Relaxed structures: Al0.375Ga0.625N/In0.25Al0.75N on Al0.0625Ga0.9375N(0001)

Each layer is strained to the substrate's lattice, and an alloy is one quasirandom cell.

Bulk Al0.375Ga0.625N, strained in its (0001) plane (6 Al, 10 Ga and 16 N atoms), relaxed in r2SCAN+rVV10:
32
Lattice="6.354 0 0 -3.177 5.5027 0 0 0 10.1792" pbc="T T T"
N 1.55 0.936 0.621
N 4.804 0.933 0.611
N 3.174 3.675 0.589
N 0.002 3.629 0.662
Al -0.002 1.831 1.248
Ga 3.179 1.835 1.226
Ga -1.592 4.586 1.252
Ga 1.591 4.588 1.253
N 3.18 1.836 3.177
N -0.004 1.874 3.154
N -1.557 4.564 3.21
N 1.555 4.567 3.204
Ga 1.583 0.921 3.794
Ga 4.77 0.918 3.806
Al 0.002 3.663 3.802
Ga 3.174 3.669 3.816
N 1.59 0.92 5.74
N 0.036 3.686 5.711
N 4.765 0.879 5.762
N 3.143 3.685 5.772
Ga -0.001 1.838 6.362
Ga 3.178 1.832 6.383
Ga -1.582 4.583 6.36
Al 1.584 4.584 6.36
N 0.001 1.795 8.313
N 3.177 1.831 8.35
N -1.618 4.607 8.318
N 1.619 4.607 8.263
Al 1.585 0.918 8.902
Al 4.769 0.912 8.891
Ga 0.005 3.668 8.896
Al 3.172 3.673 8.878

A superlattice of the two layers (26 Al, 16 Ga, 6 In and 48 N atoms), relaxed in r2SCAN:
96
Lattice="6.354 0 0 -3.177 5.5027 0 0 0 30.8953" pbc="T T T"
N 3.169 3.659 0.507
N 1.554 0.907 0.58
N 4.781 0.907 0.57
N -0.008 3.615 0.79
Al -0.011 1.792 1.234
Ga 3.17 1.824 1.197
Ga -1.619 4.572 1.265
Ga 1.604 4.574 1.26
N -0.008 1.84 3.142
N 3.175 1.824 3.155
N -1.573 4.55 3.215
N 1.564 4.552 3.205
Ga 1.581 0.907 3.792
Ga 4.764 0.903 3.8
Al -0.001 3.641 3.773
Ga 3.171 3.649 3.826
N 1.59 0.912 5.735
N 0.036 3.675 5.69
N 4.761 0.871 5.754
N 3.142 3.674 5.775
Ga -0.002 1.831 6.355
Ga 3.178 1.822 6.382
Ga -1.578 4.575 6.354
Al 1.579 4.576 6.35
N 0.001 1.794 8.304
N 3.177 1.828 8.345
N -1.615 4.607 8.31
N 1.617 4.606 8.252
Al 1.584 0.918 8.898
Al 4.772 0.911 8.887
Ga 0.007 3.666 8.893
Al 3.172 3.674 8.863
N 3.176 3.683 10.747
N 1.549 0.944 10.793
N 4.81 0.941 10.785
N 0.005 3.634 10.838
Al 0.001 1.839 11.437
Ga 3.181 1.849 11.387
Ga -1.594 4.591 11.416
Ga 1.599 4.594 11.422
N 3.185 1.861 13.327
N 0.003 1.889 13.355
N -1.56 4.574 13.369
N 1.571 4.576 13.373
Ga 1.613 0.928 13.959
Ga 4.751 0.927 13.972
Al 0.006 3.701 13.971
Ga 3.183 3.677 14.011
N 1.735 0.871 15.891
N 4.64 0.87 15.913
N 0.011 3.836 15.866
N 3.184 3.675 15.992
In 0.017 1.852 16.544
Al -1.574 4.621 16.516
Al 1.593 4.616 16.535
Al 3.181 1.835 16.579
N -1.682 4.686 18.402
N 1.703 4.672 18.439
N 3.179 1.838 18.53
N 0.023 1.722 18.639
Al 4.788 0.925 19.131
Al 3.205 3.71 19.053
Al 1.585 0.901 19.17
In -0.01 3.714 19.228
N 3.34 3.763 20.936
N 4.904 0.989 21.004
N 1.483 0.839 21.106
N -0.108 3.603 21.356
Al 0.003 1.803 21.813
In 3.191 1.861 21.782
Al -1.608 4.593 21.816
In 1.658 4.599 21.853
N -0.016 1.808 23.785
N -1.631 4.581 23.754
N 3.17 1.845 23.919
N 1.596 4.578 23.976
Al 1.585 0.895 24.395
Al 4.744 0.915 24.449
Al -0.034 3.673 24.385
Al 3.182 3.665 24.482
N 1.703 0.839 26.27
N 4.628 0.858 26.308
N -0.029 3.805 26.291
N 3.175 3.655 26.378
Al -1.607 4.599 26.942
Al 1.577 4.598 26.916
In -0.002 1.82 26.975
Al 3.161 1.813 26.963
N -1.721 4.665 28.832
N 1.695 4.659 28.818
N 3.16 1.821 28.913
N -0.011 1.689 29.071
Al 3.163 3.678 29.477
Al 1.582 0.896 29.565
Al 4.747 0.893 29.552
In -0.011 3.706 29.583

A superlattice of the two layers (25 Al, 16 Ga, 7 In and 48 N atoms), relaxed in r2SCAN:
96
Lattice="6.354 0 0 -3.177 5.5027 0 0 0 30.8953" pbc="T T T"
N -0.022 1.838 0.581
N -1.592 4.549 0.592
N 3.167 1.824 0.762
N 1.546 4.55 0.815
Ga 1.553 0.889 1.274
Ga 4.769 0.911 1.339
Al -0.038 3.636 1.257
Ga 3.179 3.662 1.351
N 1.565 0.897 3.22
N 0.003 3.663 3.177
N 4.754 0.869 3.277
N 3.136 3.673 3.287
Al 1.56 4.565 3.834
Ga -0.014 1.826 3.859
Ga 3.157 1.814 3.868
Ga -1.594 4.569 3.863
N 1.602 4.592 5.735
N -0.007 1.784 5.799
N 3.162 1.818 5.828
N -1.627 4.597 5.807
Al 1.575 0.908 6.388
Al 4.758 0.898 6.363
Ga -0.004 3.657 6.38
Al 3.158 3.662 6.35
N 3.167 3.669 8.234
N 1.543 0.929 8.276
N 4.8 0.925 8.255
N -0.004 3.622 8.316
Al -0.009 1.825 8.897
Ga 3.176 1.83 8.867
Ga -1.599 4.577 8.899
Ga 1.586 4.582 8.9
N 3.184 1.837 10.807
N -0.005 1.875 10.795
N 1.557 4.566 10.846
N -1.555 4.56 10.852
Ga 1.59 0.923 11.416
Ga 4.768 0.919 11.443
Al 0.006 3.663 11.445
Ga 3.175 3.663 11.455
N 1.607 0.931 13.35
N 4.766 0.887 13.392
N 0.047 3.691 13.354
N 3.149 3.681 13.4
Ga 0.015 1.83 13.975
Ga 3.18 1.834 14.033
Ga -1.583 4.602 13.968
Al 1.604 4.595 13.987
N 0.026 1.709 15.898
N -1.682 4.674 15.893
N 1.708 4.658 15.874
N 3.18 1.835 16.017
Al 4.81 0.923 16.515
Al 3.203 3.706 16.504
Al 1.569 0.908 16.57
In 0.001 3.67 16.613
N 4.935 1.011 18.382
N 3.34 3.771 18.365
N 1.477 0.859 18.498
N -0.101 3.611 18.742
Al 0.013 1.821 19.222
In 3.205 1.858 19.16
Al -1.6 4.607 19.203
In 1.657 4.621 19.236
N -1.615 4.597 21.132
N -0.003 1.824 21.175
N 3.187 1.858 21.294
N 1.61 4.596 21.354
Al 1.603 0.91 21.768
Al 4.756 0.928 21.834
Al -0.019 3.692 21.759
Al 3.196 3.678 21.853
N 1.723 0.854 23.632
N 4.643 0.873 23.69
N 3.189 3.668 23.748
N -0.012 3.825 23.652
In 0.021 1.842 24.322
Al 3.172 1.826 24.336
Al -1.588 4.616 24.297
Al 1.589 4.609 24.287
N -1.696 4.681 26.17
N 1.699 4.662 26.189
N 3.166 1.829 26.284
N 0.017 1.711 26.404
Al 3.194 3.7 26.813
Al 1.579 0.893 26.931
Al 4.777 0.913 26.879
In -0.015 3.709 26.966
N 4.891 0.975 28.747
N 3.326 3.752 28.695
N 1.478 0.827 28.855
N -0.118 3.594 29.079
Al -0.007 1.796 29.533
In 3.184 1.846 29.531
Al -1.61 4.581 29.554
In 1.639 4.589 29.598
